Relaxed structures from a DFT study of acetylacetone (enol) adsorbed on Si(100)-(2×1), with one Cl on each dimer atom

They can include metastable forms and reference structures, such as a clean host or a free molecule. Learned potentials proposed many of the starting structures, and made any amorphous part.

A slab (C5Cl8H24O2Si56), relaxed in r2SCAN+rVV10 with the first 32 atoms held:
95
Lattice="10.8715 0 0 0 10.8715 0 0 0 32" pbc="T T F"
H 0.805 0.805 5.004
H 6.24 0.804 5
H 1.913 1.913 5.004
H 7.35 1.914 5
H 3.523 3.523 5.004
H 8.958 3.522 5
H 4.63 4.63 5.004
H 10.068 4.632 5
H 0.804 6.24 5
H 6.241 6.241 5.004
H 7.348 7.348 5.004
H 1.914 7.35 5
H 3.522 8.958 5
H 8.959 8.959 5.004
H 4.632 10.068 5
H 10.066 10.066 5.004
Si 0 0 5.927
Si 5.436 0 5.927
Si 2.718 2.718 5.927
Si 8.154 2.718 5.927
Si 0 5.436 5.927
Si 5.436 5.436 5.927
Si 2.718 8.154 5.927
Si 8.154 8.154 5.927
Si 4.077 1.359 7.286
Si 9.513 1.359 7.286
Si 1.359 4.077 7.286
Si 6.795 4.077 7.286
Si 4.077 6.795 7.286
Si 9.513 6.795 7.286
Si 1.359 9.513 7.286
Si 6.795 9.513 7.286
Si 8.132 0.022 8.641
Si 5.457 2.697 8.642
Si 10.849 2.741 8.643
Si 8.175 5.415 8.644
Si 2.696 5.458 8.641
Si 0.022 8.132 8.643
Si 5.415 8.175 8.643
Si 2.74 10.851 8.643
Si 1.358 1.361 9.922
Si 4.077 4.079 9.92
Si 6.795 6.795 9.925
Si 9.51 9.512 9.92
Si 6.796 1.36 10.075
Si 9.512 4.078 10.078
Si 1.359 6.794 10.076
Si 4.077 9.512 10.076
Si 10.868 0.001 11.24
Si 2.717 2.723 11.241
Si 5.435 5.435 11.246
Si 8.154 8.155 11.246
Si 5.439 0 11.471
Si 8.152 2.719 11.475
Si 0 5.437 11.475
Si 2.719 8.151 11.471
Si 9.576 1.294 12.724
Si 4.014 1.428 12.715
Si 1.426 4.015 12.727
Si 6.728 4.142 12.728
Si 4.143 6.729 12.726
Si 9.448 6.861 12.727
Si 6.859 9.448 12.727
Si 1.289 9.574 12.714
Si 2.217 0.5 13.914
Si 0.508 2.209 13.93
Si 4.929 3.221 13.939
Si 3.22 4.936 13.945
Si 7.65 5.941 13.939
Si 5.938 7.652 13.942
Si 10.373 8.656 13.942
Si 8.661 10.365 13.935
Cl 2.707 0.011 15.853
Cl 0.026 2.682 15.88
Cl 5.423 2.707 15.875
Cl 2.719 5.439 15.876
Cl 8.153 5.442 15.872
Cl 5.431 8.138 15.875
Cl 0.015 8.186 15.874
Cl 8.171 10.861 15.88
H 10.849 10.867 17.864
H 5.639 10.623 17.97
H 3.024 8.312 18.658
O 1.531 8.504 18.678
O 3.995 8.655 18.699
C 1.462 9.741 18.872
C 3.877 9.946 18.916
C 0.123 10.416 18.852
H 10.204 9.687 19.016
C 5.161 10.691 18.952
C 2.64 10.531 19.05
H 2.564 0.725 19.211
H 5.011 0.866 19.204
H 0.067 0.348 19.587
H 5.841 10.228 19.67

A slab (C5Cl8H24O2Si56), relaxed in r2SCAN+rVV10 with the first 32 atoms held:
95
Lattice="10.8715 0 0 0 10.8715 0 0 0 32" pbc="T T F"
H 0.805 0.805 5.004
H 6.24 0.804 5
H 1.913 1.913 5.004
H 7.35 1.914 5
H 3.523 3.523 5.004
H 8.958 3.522 5
H 4.63 4.63 5.004
H 10.068 4.632 5
H 0.804 6.24 5
H 6.241 6.241 5.004
H 7.348 7.348 5.004
H 1.914 7.35 5
H 3.522 8.958 5
H 8.959 8.959 5.004
H 4.632 10.068 5
H 10.066 10.066 5.004
Si 0 0 5.927
Si 5.436 0 5.927
Si 2.718 2.718 5.927
Si 8.154 2.718 5.927
Si 0 5.436 5.927
Si 5.436 5.436 5.927
Si 2.718 8.154 5.927
Si 8.154 8.154 5.927
Si 4.077 1.359 7.286
Si 9.513 1.359 7.286
Si 1.359 4.077 7.286
Si 6.795 4.077 7.286
Si 4.077 6.795 7.286
Si 9.513 6.795 7.286
Si 1.359 9.513 7.286
Si 6.795 9.513 7.286
Si 8.132 0.022 8.643
Si 5.458 2.696 8.644
Si 10.85 2.74 8.641
Si 8.176 5.414 8.643
Si 2.698 5.457 8.643
Si 0.022 8.132 8.643
Si 5.414 8.175 8.641
Si 2.74 10.85 8.643
Si 1.36 1.361 9.921
Si 4.078 4.077 9.925
Si 6.793 6.794 9.921
Si 9.513 9.514 9.922
Si 6.796 1.359 10.079
Si 9.514 4.075 10.076
Si 1.361 6.794 10.077
Si 4.079 9.513 10.076
Si 0 0.004 11.242
Si 2.718 2.717 11.246
Si 5.438 5.437 11.248
Si 8.152 8.154 11.24
Si 5.436 0 11.475
Si 8.156 2.718 11.475
Si 0.004 5.432 11.471
Si 2.723 8.153 11.472
Si 9.581 1.296 12.729
Si 4.012 1.424 12.728
Si 1.429 4.012 12.728
Si 6.732 4.142 12.728
Si 4.143 6.728 12.73
Si 9.446 6.856 12.713
Si 6.861 9.447 12.726
Si 1.298 9.581 12.715
Si 2.213 0.503 13.938
Si 0.505 2.218 13.945
Si 4.934 3.222 13.939
Si 3.223 4.933 13.947
Si 7.658 5.938 13.941
Si 5.945 7.646 13.937
Si 10.373 8.653 13.914
Si 8.664 10.362 13.932
Cl 0.009 2.72 15.878
Cl 5.44 2.722 15.871
Cl 2.722 5.407 15.881
Cl 8.172 5.467 15.876
Cl 5.46 8.136 15.884
Cl 10.867 8.158 15.851
Cl 8.182 10.835 15.882
Cl 2.709 10.864 15.875
H 2.913 8.187 17.733
H 8.108 7.784 18.029
H 10.853 5.611 18.686
O 1.459 5.883 18.673
O 9.865 5.9 18.743
C 1.464 7.125 18.847
C 2.765 7.867 18.77
C 9.916 7.197 18.946
H 3.588 7.208 19.038
C 0.251 7.851 19.046
C 8.596 7.873 19.004
H 0.272 8.921 19.193
H 8.695 8.926 19.258
H 2.764 8.761 19.394
H 7.952 7.373 19.73

A slab (C5Cl8H24O2Si56), relaxed in r2SCAN+rVV10 with the first 32 atoms held:
95
Lattice="10.8715 0 0 0 10.8715 0 0 0 32" pbc="T T F"
H 0.805 0.805 5.004
H 6.24 0.804 5
H 1.913 1.913 5.004
H 7.35 1.914 5
H 3.523 3.523 5.004
H 8.958 3.522 5
H 4.63 4.63 5.004
H 10.068 4.632 5
H 0.804 6.24 5
H 6.241 6.241 5.004
H 7.348 7.348 5.004
H 1.914 7.35 5
H 3.522 8.958 5
H 8.959 8.959 5.004
H 4.632 10.068 5
H 10.066 10.066 5.004
Si 0 0 5.927
Si 5.436 0 5.927
Si 2.718 2.718 5.927
Si 8.154 2.718 5.927
Si 0 5.436 5.927
Si 5.436 5.436 5.927
Si 2.718 8.154 5.927
Si 8.154 8.154 5.927
Si 4.077 1.359 7.286
Si 9.513 1.359 7.286
Si 1.359 4.077 7.286
Si 6.795 4.077 7.286
Si 4.077 6.795 7.286
Si 9.513 6.795 7.286
Si 1.359 9.513 7.286
Si 6.795 9.513 7.286
Si 8.132 0.022 8.643
Si 5.457 2.696 8.643
Si 10.85 2.74 8.642
Si 8.175 5.415 8.643
Si 2.696 5.458 8.643
Si 0.022 8.133 8.643
Si 5.414 8.176 8.643
Si 2.74 10.85 8.643
Si 1.357 1.359 9.922
Si 4.077 4.077 9.921
Si 6.795 6.796 9.923
Si 9.512 9.512 9.923
Si 6.794 1.358 10.077
Si 9.513 4.078 10.076
Si 1.36 6.797 10.078
Si 4.077 9.512 10.078
Si -0.001 -0.001 11.245
Si 2.717 2.718 11.242
Si 5.434 5.438 11.243
Si 8.152 8.155 11.247
Si 8.154 2.718 11.47
Si 0.001 5.439 11.472
Si 2.718 8.155 11.478
Si 5.435 10.87 11.475
Si 9.575 1.294 12.723
Si 4.009 1.424 12.722
Si 1.427 4.015 12.721
Si 6.729 4.141 12.718
Si 4.144 6.73 12.728
Si 9.449 6.863 12.725
Si 6.86 9.448 12.731
Si 1.293 9.581 12.73
Si 2.212 0.509 13.941
Si 0.501 2.22 13.928
Si 4.936 3.217 13.933
Si 3.227 4.928 13.936
Si 7.653 5.934 13.931
Si 5.944 7.646 13.943
Si 10.365 8.661 13.941
Si 8.654 10.374 13.945
Cl 2.7 0.022 15.881
Cl 8.153 0 15.879
Cl 5.415 2.716 15.866
Cl 10.858 2.734 15.857
Cl 2.74 5.417 15.879
Cl 8.152 5.409 15.861
Cl 5.458 8.127 15.887
Cl 10.859 8.164 15.879
H 5.59 5.176 17.884
H 10.046 0.886 18.201
C 6.133 5.037 18.823
C 8.004 3.319 18.897
C 6.609 3.617 18.896
H 8.737 4.112 18.866
H 6.946 5.759 18.872
O 7.542 1.028 19.006
H 6.622 1.51 18.989
C 9.836 1.575 19.022
C 8.416 2.006 18.966
H 10.517 2.421 18.969
O 5.75 2.701 18.951
H 5.424 5.218 19.632
H 10.01 1.027 19.951

A slab (C5Cl8H24O2Si56), relaxed in r2SCAN+rVV10 with the first 32 atoms held:
95
Lattice="10.8715 0 0 0 10.8715 0 0 0 32" pbc="T T F"
H 0.805 0.805 5.004
H 6.24 0.804 5
H 1.913 1.913 5.004
H 7.35 1.914 5
H 3.523 3.523 5.004
H 8.958 3.522 5
H 4.63 4.63 5.004
H 10.068 4.632 5
H 0.804 6.24 5
H 6.241 6.241 5.004
H 7.348 7.348 5.004
H 1.914 7.35 5
H 3.522 8.958 5
H 8.959 8.959 5.004
H 4.632 10.068 5
H 10.066 10.066 5.004
Si 0 0 5.927
Si 5.436 0 5.927
Si 2.718 2.718 5.927
Si 8.154 2.718 5.927
Si 0 5.436 5.927
Si 5.436 5.436 5.927
Si 2.718 8.154 5.927
Si 8.154 8.154 5.927
Si 4.077 1.359 7.286
Si 9.513 1.359 7.286
Si 1.359 4.077 7.286
Si 6.795 4.077 7.286
Si 4.077 6.795 7.286
Si 9.513 6.795 7.286
Si 1.359 9.513 7.286
Si 6.795 9.513 7.286
Si 8.133 0.021 8.643
Si 5.458 2.695 8.642
Si 10.85 2.739 8.643
Si 8.176 5.414 8.642
Si 2.696 5.458 8.642
Si 0.021 8.133 8.644
Si 5.414 8.176 8.642
Si 2.74 10.85 8.642
Si 1.358 1.357 9.923
Si 4.076 4.076 9.92
Si 6.796 6.796 9.92
Si 9.512 9.513 9.926
Si 6.795 1.358 10.078
Si 9.512 4.076 10.076
Si 1.359 6.795 10.077
Si 4.077 9.513 10.077
Si 0 0 11.25
Si 2.717 2.716 11.241
Si 5.436 5.436 11.238
Si 8.152 8.153 11.247
Si 8.155 2.716 11.474
Si 10.87 5.436 11.472
Si 2.717 8.155 11.473
Si 5.437 10.87 11.475
Si 9.578 1.294 12.731
Si 4.011 1.424 12.723
Si 1.424 4.011 12.719
Si 6.728 4.142 12.718
Si 4.145 6.73 12.716
Si 9.447 6.859 12.726
Si 6.858 9.446 12.729
Si 1.294 9.577 12.731
Si 2.217 0.505 13.941
Si 0.507 2.216 13.939
Si 4.929 3.226 13.929
Si 3.22 4.937 13.927
Si 7.646 5.938 13.933
Si 5.935 7.648 13.942
Si 10.368 8.655 13.943
Si 8.656 10.366 13.941
Cl 2.717 0.018 15.88
Cl 0.025 2.717 15.88
Cl 5.427 2.732 15.867
Cl 2.719 5.445 15.854
Cl 8.139 5.428 15.868
Cl 5.424 8.117 15.878
Cl 10.858 8.156 15.879
Cl 8.157 10.855 15.879
H 2.784 3.107 17.938
H 7.246 7.405 18.232
H 4.172 2.509 18.872
C 3.362 3.233 18.858
H 5.956 4.199 18.89
C 3.868 4.627 18.933
C 5.202 4.971 18.934
O 2.937 5.551 18.998
H 7.69 5.877 19.028
C 5.574 6.345 19.008
H 3.467 6.443 19.026
O 4.707 7.254 19.041
C 7.022 6.735 19.064
H 2.683 3.043 19.692
H 7.198 7.296 19.984
